Relaxed surfaces of Fe13V8O32 (C2/m)

Miller indices refer to the conventional cell with roughly a = 11.8 Å, b = 11.8 Å, c = 8.3 Å, beta = 90.1°. A slab's termination, or an adsorbate's site, needn't be the most stable one. Unless it was free, the lattice is the bulk crystal's, which may come from another functional.

A (110) slab (26 Fe, 64 O and 16 V atoms, net moment 7.1 μB), relaxed in r2SCAN with the first 51 atoms held:
106
Lattice="8.2912 0 0 -0.0507 8.3088 0 0 0 31.2609" pbc="T T F"
O 4.221 0.098 12.376
V 0.008 2.189 12.404
O 2.002 2.199 12.394
O 6.335 6.301 12.375
O 6.304 2.1 12.492
V 2.088 4.273 12.465
Fe 6.126 0.025 12.569
O 8.205 0.141 12.582
O 0.14 4.036 12.642
O 3.966 4.118 12.633
O 1.855 6.113 12.562
Fe 3.106 1.097 13.49
Fe 7.247 5.202 13.574
O 8.205 2 14.451
O 4.221 2.206 14.495
O 2.125 4.195 14.528
Fe 0 0 14.581
O 2.014 0.018 14.563
Fe 6.126 2.013 14.567
O 6.115 4.114 14.635
V 4.12 4.154 14.581
Fe 2.114 6.296 14.596
O 6.226 8.291 14.599
O 4.019 6.103 14.668
O 0.035 6.308 14.712
Fe 0.994 3.107 15.589
Fe 5.135 7.212 15.672
O 4.274 4.191 16.53
O 8.1 4.272 16.52
O 6.385 2.196 16.601
O 0.035 8.168 16.581
Fe 2.114 8.284 16.594
V 6.152 4.036 16.697
O 1.936 6.209 16.671
O 1.906 2.008 16.788
O 6.238 6.11 16.768
V 8.233 6.12 16.759
O 4.019 8.21 16.786
Fe 7.298 0.991 17.693
Fe 3.135 5.175 17.699
V 2.139 2.095 18.628
O 6.054 4.264 18.605
O 8.1 6.348 18.607
O 2.176 0.032 18.696
O 4.274 6.339 18.689
V 4.12 8.287 18.736
O 4.017 1.926 18.782
V 6.152 6.17 18.843
O 6.115 8.233 18.776
O 0.191 1.917 18.864
O 2.237 4.002 18.866
O 7.904 4.73 7.652
Fe 0.381 3.052 7.965
O 4.411 4.313 8.15
O 6.793 2.513 8.316
O -0.014 8.109 8.285
Fe 1.998 0.013 8.394
O 1.853 6.303 8.396
O 1.8 2.004 8.455
V 6.058 4.244 8.516
O 3.909 0.034 8.581
V -0.034 6.262 8.62
O 6.311 6.16 8.703
Fe 7.227 0.97 9.348
Fe 3.123 5.229 9.288
V 4.119 0.043 10.259
V 2.064 2.178 10.333
O 2.131 0.108 10.442
O 6.025 4.265 10.364
O 8.158 6.28 10.378
O 4.194 6.382 10.375
O 3.952 1.981 10.455
O 2.218 4.093 10.501
O 6.028 8.255 10.456
O 0.111 1.911 10.554
V 6.035 6.208 10.565
Fe 5.068 3.093 11.492
Fe 0.984 7.34 11.525
Fe 5.176 3.083 19.689
Fe 1.03 7.229 19.735
O 6.382 2.094 20.712
V 0.092 2.176 20.746
O 0.01 0.046 20.794
Fe 6.292 0.106 20.769
O 2.062 2.139 20.752
V 2.084 4.163 20.823
O 2.005 6.097 20.822
O 6.283 6.264 20.812
O 4.286 8.306 20.815
O 0.147 4.019 20.893
O 4.102 4.114 20.862
Fe 3.146 1.012 21.906
Fe 7.287 5.146 22.055
Fe 5.238 6.834 22.462
O 8.169 1.857 22.602
V 4.149 4.045 22.628
O 2.176 4.204 22.647
Fe 6.224 2.019 22.739
Fe 2.065 6.228 22.753
Fe 0.054 8.228 22.766
O 4.272 2.162 22.907
O 6.087 3.991 22.914
O 2.012 8.164 22.864
O 6.319 8.293 22.91
O 0.144 6.295 23.001
O 3.924 5.856 23.276

A (001) slab (26 Fe, 64 O and 16 V atoms, net moment 7.5 μB), relaxed in r2SCAN with the first 50 atoms held:
106
Lattice="8.309 0 0 0.0439 8.3088 0 0 0 31.3204" pbc="T T F"
O 2.001 0.131 11.588
O 0.141 2 11.588
O 6.393 4.284 11.691
O 4.317 6.371 11.691
Fe 5.209 1.014 12.521
Fe 1.041 5.203 12.521
O 6.313 2.218 13.419
O 2.252 6.301 13.419
O 2.112 2.101 13.476
O 6.167 6.134 13.543
O 8.347 8.303 13.529
V 6.227 4.06 13.642
V 4.093 6.206 13.642
Fe 2.026 0.027 13.668
Fe 0.038 2.026 13.668
O 8.29 4.128 13.666
O 4.321 4.298 13.75
O 4.171 8.269 13.666
Fe 7.275 7.237 14.634
Fe 3.153 3.137 14.662
O 6.407 4.225 15.518
O 4.259 6.385 15.518
O 2.23 0.111 15.571
O 0.123 2.23 15.571
V 4.18 0.025 15.66
V 0.047 4.18 15.66
O 8.28 6.129 15.75
O 6.173 8.248 15.75
O 4.144 1.975 15.803
O 1.996 4.134 15.803
Fe 1.128 1.122 16.687
Fe 5.25 5.223 16.658
O 4.082 4.061 17.571
Fe 6.334 0.023 17.653
O 4.232 0.091 17.655
V 4.311 2.154 17.678
O 0.113 4.232 17.655
V 2.176 4.299 17.678
Fe 0.056 6.334 17.653
O 0.057 0.056 17.792
O 2.237 2.225 17.777
O 6.291 6.258 17.844
O 6.152 2.058 17.901
O 2.091 6.141 17.901
Fe 7.362 3.156 18.799
Fe 3.195 7.346 18.799
O 4.086 1.988 19.629
O 2.01 4.076 19.629
O 8.262 6.359 19.732
O 6.403 8.228 19.732
O 4.786 6.813 7.109
O 2.188 8.288 7.182
O 1.979 4.24 7.395
V 3.86 8.182 7.543
O 4.37 1.657 7.627
Fe 4.994 5.519 8.463
Fe 1.279 0.841 8.575
V 2.094 4.204 8.967
O 4.088 4.041 9.159
V 4.299 2.193 9.287
O 4.241 0.003 9.398
O 2.241 2.244 9.45
O 0.117 4.233 9.417
O 8.295 8.131 9.361
Fe 0.066 6.122 9.549
O 2.003 6.087 9.541
O 6.366 6.314 9.51
Fe 6.315 0.075 9.579
O 6.184 2.007 9.619
Fe 7.374 3.155 10.5
Fe 3.112 7.248 10.506
O 4.049 1.92 11.268
Fe 8.3 0.028 11.471
V 2.229 2.245 11.492
O 2.011 3.966 11.473
O 8.21 6.313 11.489
O 6.351 8.154 11.543
V 6.156 6.126 11.566
Fe 0.022 0.06 19.849
O 2.048 0.183 19.832
O 0.216 2.051 19.778
V 2.245 2.236 19.755
V 6.147 6.142 19.828
O 4.427 6.369 19.848
O 6.462 4.32 20.052
Fe 5.21 1.002 20.82
Fe 1.139 5.286 20.815
Fe 8.295 2.045 21.741
O 6.364 2.186 21.702
Fe 2.238 0.017 21.772
O 2.056 2.027 21.811
O 2.306 6.388 21.78
O 0.069 4.118 21.922
O 6.147 6.13 21.871
O 4.17 8.265 21.903
O 0.229 0.107 21.959
V 6.187 4.072 22.033
O 4.341 4.293 22.161
V 4.189 6.288 22.353
Fe 7.556 7.085 22.746
Fe 2.858 3.394 22.858
O 6.723 3.998 23.693
V 0.201 4.543 23.778
O 4.153 6.402 23.926
O 0.104 6.215 24.138
O 1.566 3.609 24.212

A (111) slab (26 Fe, 64 O and 16 V atoms, net moment 8.2 μB), relaxed in r2SCAN with the first 41 atoms held:
106
Lattice="8.309 0 0 0.0067 11.7022 0 0 0 26.3886" pbc="T T F"
O 3.988 1.45 11.515
O 3.992 4.371 11.5
O 0.018 1.389 11.695
Fe 7.268 2.959 11.741
O 0.097 4.504 11.72
Fe 5.165 5.861 11.679
O 8.259 7.295 11.668
O 4.084 7.416 11.74
Fe 7.187 8.83 11.693
O 4.171 10.058 11.713
O 8.193 10.402 11.695
Fe 5.163 11.686 11.694
V 2.082 1.358 11.76
V 2.145 4.303 11.77
Fe 1.982 7.37 11.79
O 1.916 2.898 12.978
O 2.068 5.77 13.124
O 1.996 0.216 13.222
O 6.269 5.648 13.167
Fe 8.303 5.959 13.205
O 2.187 8.659 13.192
V 4.136 8.783 13.194
O 6.085 8.907 13.196
Fe 8.278 11.607 13.183
O 6.197 0.093 13.265
O 6.35 2.966 13.41
V 6.12 1.561 14.619
Fe 0.997 2.905 14.648
V 6.183 4.506 14.629
O 4.188 10.15 14.648
Fe 6.29 10.196 14.599
Fe 3.1 0.002 14.709
O 8.168 1.36 14.669
O 8.247 4.475 14.693
Fe 3.109 5.88 14.694
O 0.079 7.164 14.693
O 4.101 7.508 14.676
Fe 1.084 8.736 14.696
O 0.013 10.271 14.72
O 4.273 1.493 14.889
O 4.277 4.414 14.874
O 6.022 11.361 7.193
Fe 7.767 0.2 7.449
O 6.136 8.725 7.527
O 6.109 5.986 7.566
V 6.187 7.367 8.501
V 6.033 10.362 8.578
O 0.082 1.34 8.693
O 8.115 10.373 8.652
O 4.002 1.639 8.783
O 4.332 4.235 8.771
O 8.103 4.438 8.795
Fe 6.206 4.471 8.87
O 8.053 7.332 8.87
O 4.173 10.131 8.914
O 4.346 7.367 9.031
Fe 0.799 2.967 9.102
Fe 0.764 8.866 9.14
Fe 3.209 11.69 9.121
Fe 3.41 5.745 9.253
V 4.213 2.744 10.045
Fe 8.299 5.882 10.118
O 6.092 8.808 10.117
O 6.27 11.544 10.122
V 8.181 0.015 10.238
O 6.3 5.902 10.193
O 2.242 8.588 10.21
O 6.076 3.042 10.28
V 4.087 8.814 10.273
O 1.824 0.143 10.368
O 2.204 2.905 10.361
O 1.931 5.813 10.403
O 6.331 0.054 15.965
V 4.022 2.962 16.034
O 6.111 2.964 16.045
O 2.172 2.773 16.118
O 6.456 5.716 16.064
V 4.133 8.727 16.129
V 0.061 5.829 16.202
O 1.951 5.952 16.208
O 2.159 8.776 16.248
O 5.977 9.001 16.2
O 2.003 11.69 16.225
Fe 0.027 0.09 16.285
Fe 4.898 5.888 17.064
Fe 7.503 8.751 17.198
Fe 4.953 11.637 17.2
O 3.89 10.138 17.419
O 4.21 4.194 17.538
O 0.138 7.205 17.537
O 3.956 7.41 17.456
O 0.195 10.288 17.513
O 8.287 1.545 17.585
O 4.081 1.578 17.583
O 8.278 4.433 17.644
Fe 1.938 1.454 17.683
Fe 7.131 2.954 17.702
V 2.046 7.166 17.814
V 2.032 10.205 17.892
V 4.256 2.924 18.833
Fe 1.411 4.322 18.809
O 2.008 8.794 18.825
O 2.142 11.571 18.851
O 2.146 6.03 19.044
O 5.924 2.897 19.239
O 2.525 2.912 19.353
